Relaxed surfaces of MgAs2 (I4122)

Miller indices refer to the conventional cell with roughly a = 7.8 Å, c = 4.6 Å. A slab's termination, or an adsorbate's site, needn't be the most stable one. Unless it was free, the lattice is the bulk crystal's, which may come from another functional.

A (110) slab (24 As and 12 Mg atoms), relaxed in r2SCAN+rVV10 with the first 14 atoms held:
36
Lattice="6.0376 0 0 2.547 8.492 0 0 0 31.0727" pbc="T T F"
Mg 0 0 12.744
Mg 4.292 4.246 12.744
As 4.378 1.179 14.45
As 5.952 3.067 14.45
As 2.633 5.425 14.45
As 4.206 7.313 14.45
Mg 2.146 2.123 15.536
Mg 6.438 6.369 15.536
As 4.814 0.118 16.623
As 5.515 4.128 16.623
As 3.069 4.364 16.623
As 3.77 8.374 16.623
Mg 5.165 2.123 18.328
Mg 3.42 6.369 18.328
Mg 4.762 1.559 8.238
As 3.427 3.565 8.848
As 5.018 5.362 8.802
As 7.945 7.483 8.753
As 1.04 0.814 8.859
Mg 7.159 4.325 9.921
Mg 5.717 8.348 10.196
As 6.453 1.998 10.99
As 3.98 2.272 10.966
As 2.096 6.539 11.031
As 4.566 6.214 11.054
As 5.106 5.18 19.997
As 0.757 1.012 20.082
As 3.534 3.246 20.051
As 7.846 7.536 20.122
Mg 2.948 0.02 20.978
Mg 1.307 4.268 21.004
As 4.847 6.216 22.216
As 2.447 6.273 22.244
As 6.449 2.175 22.273
As 3.968 2.365 22.316
Mg 5.233 0.069 22.878

A (101) slab (32 As and 16 Mg atoms), relaxed in r2SCAN+rVV10:
48
Lattice="7.8973 0 0 0 9.1346 0 0 0 30.1954" pbc="T T F"
As 2.7 2.379 7.145
As 5.428 5.785 7.08
As 3.314 4.768 7.749
Mg 4.18 7.469 8.638
Mg 0.872 3.397 8.713
As 7.139 5.436 8.877
As 3.637 0.956 8.975
Mg 4.033 3.408 9.829
Mg 0.075 7.622 10.033
As 1.966 0.201 10.693
As 5.943 4.793 10.916
As 0.379 2.047 11.007
As 4.373 6.675 11.174
As 1.929 3.933 11.436
As 5.927 8.573 11.361
Mg 3.845 0.556 12.548
Mg 7.856 5.155 12.706
As 3.495 3.131 13.139
As 7.507 7.783 13.107
Mg 7.891 1.234 13.532
Mg 3.958 5.716 13.611
As 5.959 6.974 14.843
As 1.965 2.379 14.914
As 4.404 8.869 15.031
As 0.456 4.303 15.164
As 5.913 1.659 15.281
As 2.01 6.198 15.353
Mg 0.009 7.456 16.585
Mg 3.942 2.804 16.664
As 7.443 0.907 17.056
As 3.558 5.389 17.089
Mg 3.907 8.017 17.49
Mg 7.794 3.482 17.647
As 5.878 0.104 18.759
As 1.978 4.599 18.834
As 0.425 6.497 19.021
As 4.328 1.99 19.189
As 1.994 8.38 19.279
As 5.915 3.836 19.502
Mg 4.024 5.55 20.162
Mg 0.085 0.63 20.367
As 7.585 3.082 21.221
As 3.191 7.736 21.319
Mg 4.821 0.641 21.483
Mg 0.231 5.703 21.558
As 7.263 8.404 22.446
As 6.649 1.659 23.05
As 1.479 7.387 23.115

A (110) slab (24 As and 12 Mg atoms), relaxed in r2SCAN+rVV10 with the first 12 atoms held:
36
Lattice="6.0376 0 0 -2.547 8.492 0 0 0 29.3671" pbc="T T F"
As -0.35 2.005 12.744
As 2.096 2.241 12.744
As 1.395 6.251 12.744
As 3.841 6.487 12.744
Mg 3.019 0 13.831
Mg -1.273 4.246 13.831
As 5.251 0.944 14.917
As 2.532 3.302 14.917
As 0.959 5.19 14.917
As -1.76 7.548 14.917
Mg 0.873 2.123 16.623
Mg 2.618 6.369 16.623
As 1.172 0.189 7.124
As 0.573 4.057 7.125
As 2.922 4.437 7.13
As 2.314 8.301 7.13
Mg 3.891 2.123 8.171
Mg -0.401 6.369 8.169
As 1.667 1.151 9.324
As 0.078 3.095 9.324
As 3.414 5.4 9.33
As 1.821 7.338 9.331
Mg 0 0.001 11.007
Mg 1.746 4.245 11.007
As 1.213 0.193 18.418
As 0.529 4.054 18.418
As 2.97 4.364 18.354
As 2.263 8.375 18.352
Mg -0.402 6.37 19.147
Mg 3.892 2.124 19.444
As 1.686 1.219 20.609
As 0.059 3.03 20.61
As 3.356 5.361 20.613
As 1.875 7.382 20.612
Mg 0.737 5.251 21.92
Mg -1.55 7.495 21.919

A (211) slab (20 As and 10 Mg atoms), relaxed in r2SCAN+rVV10 with the first 9 atoms held:
30
Lattice="6.0376 0 0 -2.6179 8.4704 0 0 0 26.9561" pbc="T T F"
As -0.086 4.863 11.204
Mg 2.146 3.437 11.398
As 2.633 6.636 12.758
Mg 5.165 1.596 13.498
As -0.522 4.229 13.537
As 3.069 4.406 13.693
As -1.831 8.056 14.003
Mg 0.401 6.63 14.198
As 3.506 1.359 15.558
As -0.066 0.341 7.084
As 3.821 6.552 7.672
As 0.055 6.451 8.211
As 1.568 1.666 8.266
Mg 0.29 3.904 8.401
Mg 3.823 0.315 8.586
As 4.309 3.469 9.95
Mg -1.668 6.896 10.611
As 1.152 1.074 10.651
As 4.744 1.247 10.897
As -2.266 7.391 16.345
Mg 3.33 4.759 16.388
As 1.287 7.582 16.489
As 5.067 2.75 16.837
Mg 1.329 1.402 17.042
As 1.798 4.504 18.552
Mg 2.385 8.053 18.847
As 4.539 2.101 19.197
Mg -0.686 4.582 19.347
As 2.129 2.227 19.412
As 3.256 5.925 19.907

A (100) slab (32 As and 16 Mg atoms), relaxed in r2SCAN+rVV10 with the first 18 atoms held:
48
Lattice="7.8973 0 0 0 9.1814 0 0 0 28.578" pbc="T T F"
As 5.923 0.574 12.645
As 5.923 5.165 12.645
Mg 0 2.295 13.083
Mg 3.949 3.443 13.083
Mg 0 6.886 13.083
Mg 3.949 8.034 13.083
As 1.974 0.574 13.521
As 1.974 5.165 13.521
As 3.511 1.722 15.057
As 0.438 4.017 15.057
As 3.511 6.312 15.057
As 0.438 8.608 15.057
As 1.974 2.869 16.594
As 1.974 7.46 16.594
Mg 3.949 0 17.032
Mg 0 1.148 17.032
Mg 3.949 4.591 17.032
Mg 0 5.738 17.032
As 3.236 5.93 6.821
As 0.704 8.987 6.821
As 2.7 1.11 7.321
As 1.244 4.614 7.313
As 1.973 7.461 8.214
As 1.973 2.866 8.931
Mg 7.848 1.13 9.019
Mg 3.99 4.608 9.019
Mg 0.024 5.835 9.321
Mg 3.918 9.073 9.335
As 5.923 7.459 9.545
As 5.92 2.87 9.573
As 4.392 1.737 11.124
As 7.451 4 11.123
As 4.375 6.305 11.084
As 7.47 8.614 11.085
As 5.83 2.803 17.369
As 5.961 7.428 17.619
As 4.252 1.753 19.009
As 7.409 3.821 18.966
As 4.447 6.214 19.097
As 7.306 8.89 19.137
Mg 3.476 8.38 20.234
As 5.951 4.981 20.588
As 5.714 0.702 20.672
Mg 3.626 3.667 20.801
Mg 0.272 2.089 21.03
As 0.965 8.464 20.971
Mg 0.479 5.896 21.345
As 1.628 3.85 22.279
